Relaxed structures: R3m MoS2(0001) on Pna21 CdP2(100)

10 cells of MoS2(0001) on 3 of CdP2(100), with [10-10] along [010]; the film is strained by −1.8% and −2.4% in the plane and +1.2% along its normal. The learned potential PET-MAD placed the film on the substrate, for up to three pairs of terminations. DFT then relaxed up to 6 Å on each side of the interface, with the rest of the substrate held and the rest of the film rigid, and the same atoms of each slab alone.

The interface (24 Cd, 40 Mo, 48 P and 80 S atoms), relaxed in r2SCAN+rVV10:
192
Lattice="0 5.4024 0 -15.5102 0 0 0 0 56" pbc="T T F"
P -10.988 2.498 6.946
P -5.818 2.498 6.946
P -0.648 2.498 6.946
Cd -12.715 0.645 7.231
Cd -7.545 0.645 7.231
Cd -2.375 0.645 7.231
P -12.099 3.843 8.238
P -6.929 3.843 8.238
P -1.759 3.843 8.238
P -14.8 1.497 8.39
P -9.63 1.497 8.39
P -4.46 1.497 8.39
P -13.722 3.017 9.496
P -8.552 3.017 9.496
P -3.382 3.017 9.496
Cd -15.496 4.845 9.837
Cd -10.326 4.845 9.837
Cd -5.156 4.845 9.837
Cd -12.922 2.16 11.73
Cd -7.752 2.16 11.73
Cd -2.582 2.16 11.73
P -11.135 0.318 12.065
P -5.965 0.318 12.065
P -0.795 0.318 12.065
P -12.153 4.176 13.189
P -6.983 4.176 13.189
P -1.813 4.176 13.189
P -14.738 1.226 13.313
P -9.568 1.226 13.313
P -4.398 1.226 13.313
P -13.72 5.085 14.437
P -8.55 5.085 14.437
P -3.38 5.085 14.437
Cd -15.507 3.242 14.772
Cd -10.337 3.242 14.772
Cd -5.167 3.242 14.772
Cd -12.922 0.541 16.69
Cd -7.752 0.541 16.69
Cd -2.582 0.541 16.69
P -11.135 2.384 17.025
P -5.965 2.384 17.025
P -0.795 2.384 17.025
P -12.153 3.927 18.148
P -6.983 3.927 18.148
P -1.813 3.927 18.148
P -14.738 1.475 18.273
P -9.568 1.475 18.273
P -4.398 1.475 18.273
P -13.72 3.019 19.396
P -8.55 3.019 19.396
P -3.38 3.019 19.396
Cd -15.507 4.861 19.731
Cd -10.337 4.861 19.731
Cd -5.167 4.861 19.731
Cd -12.897 2.148 21.631
Cd -2.607 2.122 21.622
Cd -7.755 2.149 21.659
P -0.816 0.314 21.932
P -11.127 0.308 21.989
P -5.974 0.299 21.991
P -1.864 4.17 23.019
P -12.21 4.19 23.096
P -7.024 4.176 23.126
P -14.726 1.181 23.183
P -4.365 1.166 23.243
P -9.543 1.185 23.265
Cd -15.377 3.317 24.355
Cd -5.003 3.309 24.45
P -13.652 5.2 24.435
P -3.216 5.161 24.428
Cd -10.223 3.329 24.467
P -8.436 5.188 24.501
S -12.561 0.729 27.323
S -9.477 0.732 27.325
S -6.376 0.726 27.309
S -3.283 0.745 27.332
S -0.166 0.726 27.286
S -14.124 3.415 27.315
S -11.017 3.426 27.309
S -7.917 3.42 27.321
S -4.838 3.424 27.324
S -1.718 3.429 27.288
Mo -12.574 2.519 28.895
Mo -9.47 2.526 28.9
Mo -6.379 2.518 28.904
Mo -3.266 2.532 28.893
Mo -0.172 2.524 28.881
Mo -14.124 5.227 28.877
Mo -11.024 5.229 28.902
Mo -7.923 5.225 28.891
Mo -4.826 5.235 28.897
Mo -1.721 5.23 28.873
S -12.583 0.724 30.471
S -9.473 0.725 30.476
S -6.375 0.721 30.477
S -3.264 0.731 30.468
S -0.169 0.725 30.452
S -14.132 3.427 30.458
S -11.027 3.425 30.471
S -7.924 3.428 30.476
S -4.819 3.43 30.469
S -1.714 3.436 30.457
S -14.127 1.632 33.588
S -11.025 1.632 33.588
S -7.923 1.632 33.588
S -4.821 1.632 33.588
S -1.719 1.632 33.588
S -12.576 4.333 33.588
S -9.474 4.333 33.588
S -6.372 4.333 33.588
S -3.27 4.333 33.588
S -0.168 4.333 33.588
Mo -12.576 0.729 35.162
Mo -9.474 0.729 35.162
Mo -6.372 0.729 35.162
Mo -3.27 0.729 35.162
Mo -0.168 0.729 35.162
Mo -14.127 3.431 35.162
Mo -11.025 3.431 35.162
Mo -7.923 3.431 35.162
Mo -4.821 3.431 35.162
Mo -1.719 3.431 35.162
S -14.127 1.632 36.735
S -11.025 1.632 36.735
S -7.923 1.632 36.735
S -4.821 1.632 36.735
S -1.719 1.632 36.735
S -12.576 4.333 36.735
S -9.474 4.333 36.735
S -6.372 4.333 36.735
S -3.27 4.333 36.735
S -0.168 4.333 36.735
S -12.576 2.532 39.867
S -9.474 2.532 39.867
S -6.372 2.532 39.867
S -3.27 2.532 39.867
S -0.168 2.532 39.867
S -14.127 5.233 39.867
S -11.025 5.233 39.867
S -7.923 5.233 39.867
S -4.821 5.233 39.867
S -1.719 5.233 39.867
Mo -14.127 1.63 41.441
Mo -11.025 1.63 41.441
Mo -7.923 1.63 41.441
Mo -4.821 1.63 41.441
Mo -1.719 1.63 41.441
Mo -12.576 4.331 41.441
Mo -9.474 4.331 41.441
Mo -6.372 4.331 41.441
Mo -3.27 4.331 41.441
Mo -0.168 4.331 41.441
S -12.576 2.532 43.014
S -9.474 2.532 43.014
S -6.372 2.532 43.014
S -3.27 2.532 43.014
S -0.168 2.532 43.014
S -14.127 5.234 43.014
S -11.025 5.234 43.014
S -7.923 5.234 43.014
S -4.821 5.234 43.014
S -1.719 5.234 43.014
S -12.581 0.75 46.047
S -9.479 0.75 46.047
S -6.377 0.75 46.047
S -3.275 0.75 46.047
S -0.173 0.75 46.047
S -14.132 3.451 46.047
S -11.03 3.451 46.047
S -7.928 3.451 46.047
S -4.826 3.451 46.047
S -1.724 3.451 46.047
Mo -12.582 2.547 47.62
Mo -9.48 2.547 47.62
Mo -6.378 2.547 47.62
Mo -3.276 2.547 47.62
Mo -0.174 2.547 47.62
Mo -14.133 5.248 47.62
Mo -11.031 5.248 47.62
Mo -7.929 5.248 47.62
Mo -4.827 5.248 47.62
Mo -1.725 5.248 47.62
S -12.581 0.749 49.194
S -9.479 0.749 49.194
S -6.377 0.749 49.194
S -3.275 0.749 49.194
S -0.173 0.749 49.194
S -14.132 3.45 49.194
S -11.03 3.45 49.194
S -7.928 3.45 49.194
S -4.826 3.45 49.194
S -1.724 3.45 49.194

The strained slab of R3m MoS2(0001) alone (40 Mo and 80 S atoms), relaxed in r2SCAN+rVV10:
120
Lattice="0 5.4024 0 -15.5102 0 0 0 0 35.84" pbc="T T F"
S -12.579 0.713 7.026
S -9.477 0.712 7.025
S -6.374 0.713 7.025
S -3.273 0.714 7.025
S -0.171 0.713 7.025
S -14.13 3.414 7.025
S -11.028 3.414 7.026
S -7.925 3.414 7.026
S -4.823 3.414 7.025
S -1.721 3.415 7.025
Mo -12.58 2.511 8.598
Mo -9.477 2.511 8.598
Mo -6.376 2.511 8.598
Mo -3.274 2.511 8.598
Mo -0.172 2.511 8.598
Mo -14.131 5.212 8.598
Mo -11.029 5.212 8.598
Mo -7.927 5.212 8.599
Mo -4.824 5.212 8.598
Mo -1.723 5.212 8.598
S -12.579 0.714 10.171
S -9.477 0.714 10.171
S -6.375 0.714 10.17
S -3.274 0.714 10.17
S -0.171 0.714 10.171
S -14.13 3.415 10.171
S -11.028 3.414 10.171
S -7.926 3.415 10.171
S -4.824 3.415 10.17
S -1.722 3.415 10.171
S -14.13 1.629 13.209
S -11.028 1.629 13.209
S -7.926 1.629 13.209
S -4.824 1.629 13.209
S -1.722 1.629 13.209
S -12.579 4.33 13.209
S -9.477 4.33 13.209
S -6.375 4.33 13.209
S -3.273 4.33 13.209
S -0.171 4.33 13.209
Mo -12.579 0.726 14.783
Mo -9.477 0.726 14.783
Mo -6.375 0.726 14.783
Mo -3.273 0.726 14.783
Mo -0.171 0.726 14.783
Mo -14.13 3.428 14.783
Mo -11.028 3.428 14.783
Mo -7.926 3.428 14.783
Mo -4.824 3.428 14.783
Mo -1.722 3.428 14.783
S -14.13 1.629 16.356
S -11.028 1.629 16.356
S -7.926 1.629 16.356
S -4.824 1.629 16.356
S -1.722 1.629 16.356
S -12.579 4.33 16.356
S -9.477 4.33 16.356
S -6.375 4.33 16.356
S -3.273 4.33 16.356
S -0.171 4.33 16.356
S -12.579 2.529 19.488
S -9.477 2.529 19.488
S -6.375 2.529 19.488
S -3.273 2.529 19.488
S -0.171 2.529 19.488
S -14.13 5.23 19.488
S -11.028 5.23 19.488
S -7.926 5.23 19.488
S -4.824 5.23 19.488
S -1.722 5.23 19.488
Mo -14.13 1.627 21.062
Mo -11.028 1.627 21.062
Mo -7.926 1.627 21.062
Mo -4.824 1.627 21.062
Mo -1.722 1.627 21.062
Mo -12.579 4.328 21.062
Mo -9.477 4.328 21.062
Mo -6.375 4.328 21.062
Mo -3.273 4.328 21.062
Mo -0.171 4.328 21.062
S -12.579 2.529 22.635
S -9.477 2.529 22.635
S -6.375 2.529 22.635
S -3.273 2.529 22.635
S -0.171 2.529 22.635
S -14.13 5.231 22.635
S -11.028 5.231 22.635
S -7.926 5.231 22.635
S -4.824 5.231 22.635
S -1.722 5.231 22.635
S -12.584 0.747 25.668
S -9.482 0.747 25.668
S -6.38 0.747 25.668
S -3.278 0.747 25.668
S -0.176 0.747 25.668
S -14.135 3.448 25.668
S -11.033 3.448 25.668
S -7.931 3.448 25.668
S -4.829 3.448 25.668
S -1.727 3.448 25.668
Mo -12.585 2.544 27.241
Mo -9.483 2.544 27.241
Mo -6.381 2.544 27.241
Mo -3.279 2.544 27.241
Mo -0.177 2.544 27.241
Mo -14.136 5.245 27.241
Mo -11.034 5.245 27.241
Mo -7.932 5.245 27.241
Mo -4.83 5.245 27.241
Mo -1.728 5.245 27.241
S -12.584 0.746 28.815
S -9.482 0.746 28.815
S -6.38 0.746 28.815
S -3.278 0.746 28.815
S -0.176 0.746 28.815
S -14.135 3.447 28.815
S -11.033 3.447 28.815
S -7.931 3.447 28.815
S -4.829 3.447 28.815
S -1.727 3.447 28.815
